Relaxed surfaces of TaVMo2B4 (Pm)

Miller indices refer to the conventional cell with roughly a = 6.3 Å, b = 3.1 Å, c = 4.5 Å, beta = 110.4°. A slab's termination, or an adsorbate's site, needn't be the most stable one. Unless it was free, the lattice is the bulk crystal's, which may come from another functional.

A (21-1) slab (16 B, 8 Mo, 4 Ta and 4 V atoms), relaxed in RPBE with the first 16 atoms held:
32
Lattice="5.4859 0 0 0.1414 7.1084 0 0 0 22.2131" pbc="T T F"
B 1.447 1.744 6.232
B 4.31 5.237 6.298
Ta 3.288 0.326 6.448
Mo 0.634 3.881 6.569
B 5.218 1.784 6.769
B 2.568 5.273 6.814
V 3.35 3.139 6.92
Mo 0.687 6.683 6.931
B 5.111 3.077 8.349
B 2.465 6.576 8.406
Ta 1.564 1.731 8.561
Mo 4.353 5.245 8.567
Mo 4.27 0.97 9.02
V 1.587 4.526 9.011
B 3.452 3.182 9.161
B 0.789 6.665 9.214
B 3.363 4.465 10.538
B 0.584 0.854 10.577
Ta 5.29 3.12 10.754
Mo 2.606 6.625 10.753
Mo 2.519 2.346 11.123
V 5.315 5.886 11.111
B 4.381 0.94 11.325
B 1.69 4.548 11.3
Mo 0.69 0.9 12.819
Ta 3.513 4.507 12.875
B 4.296 2.248 12.983
V 3.43 0.186 13.122
B 1.614 5.894 13.063
Mo 0.78 3.761 13.184
B 2.554 2.277 13.412
B 5.371 5.929 13.404

A (21-1) slab with N added as an adsorbate (16 B, 8 Mo, 1 N, 4 Ta and 4 V atoms), relaxed in RPBE with the first 16 atoms held:
33
Lattice="5.4859 0 0 0.1414 7.1084 0 0 0 22.2131" pbc="T T F"
B 2.57 2.286 6.283
B 5.385 5.931 6.295
Mo 0.789 3.765 6.528
V 3.439 0.191 6.568
B 4.312 2.253 6.733
B 1.626 5.893 6.674
Mo 0.708 0.907 6.895
Ta 3.533 4.513 6.852
B 4.388 0.938 8.349
B 1.707 4.563 8.402
Mo 2.525 2.352 8.544
V 5.328 5.907 8.553
Ta 5.305 3.112 9.002
Mo 2.608 6.627 8.997
B 0.578 0.849 9.158
B 3.366 4.459 9.214
B 0.793 6.657 10.517
B 3.465 3.191 10.567
Mo 4.257 0.977 10.738
V 1.608 4.509 10.748
Ta 1.556 1.723 11.11
Mo 4.379 5.273 11.078
B 5.159 3.091 11.35
B 2.497 6.577 11.326
B 5.152 1.795 12.795
V 3.44 3.248 12.817
B 2.62 5.352 12.814
Mo 0.677 6.662 12.774
Mo 0.705 3.833 13.167
Ta 3.23 0.403 13.316
B 4.36 5.288 13.381
B 1.138 1.499 13.663
N 2.219 2.368 14.035

A (21-1) slab with N added as an adsorbate (16 B, 8 Mo, 1 N, 4 Ta and 4 V atoms), relaxed in RPBE with the first 16 atoms held:
33
Lattice="5.4859 0 0 0.1414 7.1084 0 0 0 22.2131" pbc="T T F"
B 1.447 1.744 6.232
B 4.31 5.237 6.298
Ta 3.288 0.326 6.448
Mo 0.634 3.881 6.569
B 5.218 1.784 6.769
B 2.568 5.273 6.814
V 3.35 3.139 6.92
Mo 0.687 6.683 6.931
B 5.111 3.077 8.349
B 2.465 6.576 8.406
Ta 1.564 1.731 8.561
Mo 4.353 5.245 8.567
Mo 4.27 0.97 9.02
V 1.587 4.526 9.011
B 3.452 3.182 9.161
B 0.789 6.665 9.214
B 3.355 4.457 10.534
B 0.581 0.862 10.567
Ta 5.282 3.13 10.758
Mo 2.611 6.613 10.755
Mo 2.511 2.345 11.109
V 5.324 5.901 11.095
B 4.378 0.942 11.347
B 1.674 4.562 11.309
Mo 0.717 0.927 12.795
B 1.686 5.888 12.848
B 4.266 2.175 12.86
Ta 3.493 4.435 12.922
V 3.491 0.147 13.195
Mo 0.767 3.786 13.219
B 2.533 2.241 13.386
B 0.141 6.098 13.626
N 4.738 5.223 14.291

A (21-1) slab (16 B, 8 Mo, 4 Ta and 4 V atoms), relaxed in RPBE with the first 16 atoms held:
32
Lattice="5.4859 0 0 0.1414 7.1084 0 0 0 22.2131" pbc="T T F"
B 2.57 2.286 6.283
B 5.385 5.931 6.295
Mo 0.789 3.765 6.528
V 3.439 0.191 6.568
B 4.312 2.253 6.733
B 1.626 5.893 6.674
Mo 0.708 0.907 6.895
Ta 3.533 4.513 6.852
B 4.388 0.938 8.349
B 1.707 4.563 8.402
Mo 2.525 2.352 8.544
V 5.328 5.907 8.553
Ta 5.305 3.112 9.002
Mo 2.608 6.627 8.997
B 0.578 0.849 9.158
B 3.366 4.459 9.214
B 0.793 6.665 10.524
B 3.455 3.183 10.566
Mo 4.268 0.97 10.728
V 1.59 4.516 10.74
Ta 1.571 1.737 11.133
Mo 4.372 5.269 11.094
B 2.495 6.588 11.316
B 5.133 3.085 11.354
V 3.373 3.15 12.794
Mo 0.703 6.697 12.79
B 2.592 5.287 12.885
B 5.235 1.797 12.958
Mo 0.65 3.895 13.134
Ta 3.307 0.34 13.268
B 4.33 5.245 13.393
B 1.465 1.754 13.474

A (210) slab (16 B, 8 Mo, 4 Ta and 4 V atoms), relaxed in RPBE with the first 16 atoms held:
32
Lattice="4.5301 0 0 -2.2458 8.6052 0 0 0 22.228" pbc="T T F"
B 1.723 1.086 6.237
B 0.559 5.473 6.291
Ta 1.746 3.437 6.465
Mo 0.608 7.712 6.561
B -1.593 8.321 6.73
B -0.479 4.098 6.837
Mo 3.983 1.726 6.924
V 2.846 6.036 6.929
B 0.47 3.189 8.405
B -0.621 7.438 8.35
Ta 1.761 1.21 8.583
Mo 0.609 5.487 8.557
V 2.846 3.787 9.024
Mo 1.735 8.086 9.02
B 4.047 1.833 9.228
B 2.935 6.074 9.164
B -0.616 5.214 10.532
B 0.478 0.963 10.581
Mo 0.613 3.257 10.742
Ta -0.489 7.581 10.765
V 2.835 1.569 11.137
Mo 1.724 5.86 11.117
B 2.925 3.852 11.283
B 1.796 8.198 11.366
Mo 0.616 1.024 12.819
Ta -0.504 5.317 12.884
B -1.766 7.313 12.965
B -0.584 2.965 13.063
Mo 1.76 3.6 13.148
V 0.617 7.961 13.181
B 2.861 1.591 13.387
B 1.741 5.938 13.453

A (210) slab (16 B, 8 Mo, 4 Ta and 4 V atoms), relaxed in RPBE with the first 16 atoms held:
32
Lattice="4.5301 0 0 -2.2458 8.6052 0 0 0 22.228" pbc="T T F"
B 2.87 1.597 6.328
B 1.751 5.948 6.255
V 0.621 7.965 6.539
Mo 1.764 3.602 6.567
B -0.581 2.974 6.688
Ta -0.492 5.328 6.846
B -1.754 7.323 6.764
Mo 0.63 1.032 6.917
B 2.935 3.849 8.414
B 1.802 8.213 8.35
V 2.846 1.563 8.554
Mo 1.735 5.861 8.558
Mo 0.609 3.262 9.021
Ta -0.485 7.59 8.994
B 0.47 0.964 9.173
B -0.621 5.214 9.228
B 4.047 1.84 10.534
B 2.935 6.073 10.569
V 2.831 3.787 10.736
Mo 1.738 8.085 10.736
Ta 1.77 1.212 11.125
Mo 0.626 5.479 11.13
B 0.498 3.208 11.345
B -0.612 7.445 11.358
Mo 3.997 1.727 12.814
V 2.863 6.042 12.793
B -0.46 4.104 12.888
B -1.583 8.325 13.003
Mo 0.618 7.711 13.157
Ta 1.763 3.44 13.27
B 0.573 5.479 13.42
B 1.734 1.089 13.484

A (210) slab with N added as an adsorbate (32 B, 16 Mo, 1 N, 8 Ta and 8 V atoms), relaxed in RPBE with the first 32 atoms held:
65
Lattice="2.2843 8.6052 0 -9.0602 0 0 0 0 22.228" pbc="T T F"
B -6.19 1.597 6.328
B -1.66 1.597 6.328
B -7.309 5.948 6.255
B -2.779 5.948 6.255
V -3.909 7.965 6.539
V 0.621 7.965 6.539
Mo -7.296 3.602 6.567
Mo -2.766 3.602 6.567
B -5.111 2.974 6.688
B -0.581 2.974 6.688
Ta -5.022 5.328 6.846
Ta -0.492 5.328 6.846
B -6.285 7.323 6.764
B -1.754 7.323 6.764
Mo -8.43 1.032 6.917
Mo -3.9 1.032 6.917
B -6.125 3.849 8.414
B -1.595 3.849 8.414
B -2.729 8.213 8.35
B 1.802 8.213 8.35
V -6.214 1.563 8.554
V -1.684 1.563 8.554
Mo -7.325 5.861 8.558
Mo -2.795 5.861 8.558
Mo -3.921 3.262 9.021
Mo 0.609 3.262 9.021
Ta -5.015 7.59 8.994
Ta -0.485 7.59 8.994
B -8.59 0.964 9.173
B -4.06 0.964 9.173
B -5.151 5.214 9.228
B -0.621 5.214 9.228
B -5.015 1.843 10.533
B -0.482 1.829 10.529
B -6.125 6.078 10.58
B -1.605 6.075 10.555
V -6.235 3.797 10.748
V -1.706 3.775 10.733
Mo -2.789 8.093 10.733
Mo 1.743 8.072 10.752
Ta -7.288 1.229 11.129
Ta -2.756 1.203 11.129
Mo -3.9 5.481 11.111
Mo 0.593 5.48 11.109
B -4.032 3.205 11.342
B 0.482 3.207 11.343
B -5.116 7.463 11.341
B -0.612 7.442 11.378
Mo -5.066 1.731 12.81
Mo -0.532 1.7 12.811
B -0.532 4.026 12.783
B -4.97 4.094 12.833
V -1.739 6.019 12.758
V -6.11 6.055 12.833
B -6.069 8.35 12.942
B -1.548 8.306 12.913
Mo 0.63 7.6 13.225
Mo -3.896 7.708 13.151
Ta -2.787 3.406 13.279
Ta -7.329 3.519 13.29
B -3.933 5.468 13.397
B -2.743 1.034 13.479
B -7.308 1.127 13.48
B 0.203 5.383 13.559
N -7.528 5.616 14.083

A (210) slab with N added as an adsorbate (32 B, 16 Mo, 1 N, 8 Ta and 8 V atoms), relaxed in RPBE with the first 32 atoms held:
65
Lattice="2.2843 8.6052 0 -9.0602 0 0 0 0 22.228" pbc="T T F"
B -7.338 1.086 6.237
B -2.808 1.086 6.237
B -3.971 5.473 6.291
B 0.559 5.473 6.291
Ta -7.314 3.437 6.465
Ta -2.784 3.437 6.465
Mo -3.922 7.712 6.561
Mo 0.608 7.712 6.561
B -6.123 8.321 6.73
B -1.593 8.321 6.73
B -5.009 4.098 6.837
B -0.479 4.098 6.837
Mo -5.078 1.726 6.924
Mo -0.548 1.726 6.924
V -6.215 6.036 6.929
V -1.684 6.036 6.929
B -4.06 3.189 8.405
B 0.47 3.189 8.405
B -5.151 7.438 8.35
B -0.621 7.438 8.35
Ta -7.299 1.21 8.583
Ta -2.769 1.21 8.583
Mo -3.921 5.487 8.557
Mo 0.609 5.487 8.557
V -6.214 3.787 9.024
V -1.684 3.787 9.024
Mo -2.795 8.086 9.02
Mo 1.735 8.086 9.02
B -5.013 1.833 9.228
B -0.483 1.833 9.228
B -6.125 6.074 9.164
B -1.595 6.074 9.164
B -5.146 5.209 10.526
B -0.613 5.216 10.544
B -8.585 0.971 10.573
B -4.049 0.964 10.58
Mo -3.917 3.253 10.741
Mo 0.609 3.267 10.739
Ta -5.023 7.585 10.756
Ta -0.483 7.58 10.776
V -6.22 1.574 11.14
V -1.697 1.563 11.147
Mo -2.808 5.849 11.104
Mo -7.34 5.869 11.136
B -1.604 3.846 11.29
B -6.143 3.854 11.28
B -2.731 8.198 11.369
B 1.806 8.204 11.374
Mo -3.906 1.04 12.814
Mo -8.434 1.054 12.801
B -1.864 7.322 12.822
Ta -5.043 5.318 12.879
B -6.245 7.356 12.858
B -0.61 2.997 12.973
Ta -0.514 5.363 12.955
B -5.106 2.963 13.076
Mo -7.284 3.57 13.147
Mo -2.784 3.621 13.145
V -3.945 7.968 13.176
V 0.665 7.961 13.274
B -6.189 1.59 13.403
B -1.67 1.618 13.384
B -2.831 5.953 13.428
B -7.216 5.984 13.611
N 0.612 6.379 14.333

A (210) slab (32 B, 16 Mo, 8 Ta and 8 V atoms), relaxed in RPBE with the first 32 atoms held:
64
Lattice="2.2843 8.6052 0 -9.0602 0 0 0 0 22.228" pbc="T T F"
B -6.19 1.597 6.328
B -1.66 1.597 6.328
B -7.309 5.948 6.255
B -2.779 5.948 6.255
V -3.909 7.965 6.539
V 0.621 7.965 6.539
Mo -7.296 3.602 6.567
Mo -2.766 3.602 6.567
B -5.111 2.974 6.688
B -0.581 2.974 6.688
Ta -5.022 5.328 6.846
Ta -0.492 5.328 6.846
B -6.285 7.323 6.764
B -1.754 7.323 6.764
Mo -8.43 1.032 6.917
Mo -3.9 1.032 6.917
B -6.125 3.849 8.414
B -1.595 3.849 8.414
B -2.729 8.213 8.35
B 1.802 8.213 8.35
V -6.214 1.563 8.554
V -1.684 1.563 8.554
Mo -7.325 5.861 8.558
Mo -2.795 5.861 8.558
Mo -3.921 3.262 9.021
Mo 0.609 3.262 9.021
Ta -5.015 7.59 8.994
Ta -0.485 7.59 8.994
B -8.59 0.964 9.173
B -4.06 0.964 9.173
B -5.151 5.214 9.228
B -0.621 5.214 9.228
B -5.013 1.838 10.534
B -0.483 1.838 10.535
B -6.124 6.072 10.569
B -1.594 6.072 10.568
V -6.229 3.786 10.737
V -1.699 3.786 10.736
Mo -2.791 8.082 10.737
Mo 1.739 8.082 10.738
Ta -7.289 1.213 11.126
Ta -2.759 1.213 11.125
Mo -3.903 5.478 11.128
Mo 0.627 5.478 11.128
B -4.031 3.207 11.345
B 0.499 3.207 11.346
B -5.14 7.446 11.359
B -0.611 7.445 11.358
Mo -5.062 1.725 12.815
Mo -0.531 1.723 12.815
V -6.193 6.04 12.792
V -1.663 6.039 12.792
B -4.987 4.103 12.884
B -0.456 4.102 12.882
B -6.11 8.323 13.005
B -1.579 8.322 13.001
Mo -3.91 7.71 13.157
Mo 0.62 7.71 13.157
Ta -7.294 3.44 13.268
Ta -2.765 3.439 13.268
B -3.954 5.48 13.417
B 0.575 5.48 13.417
B -7.325 1.088 13.484
B -2.793 1.087 13.483
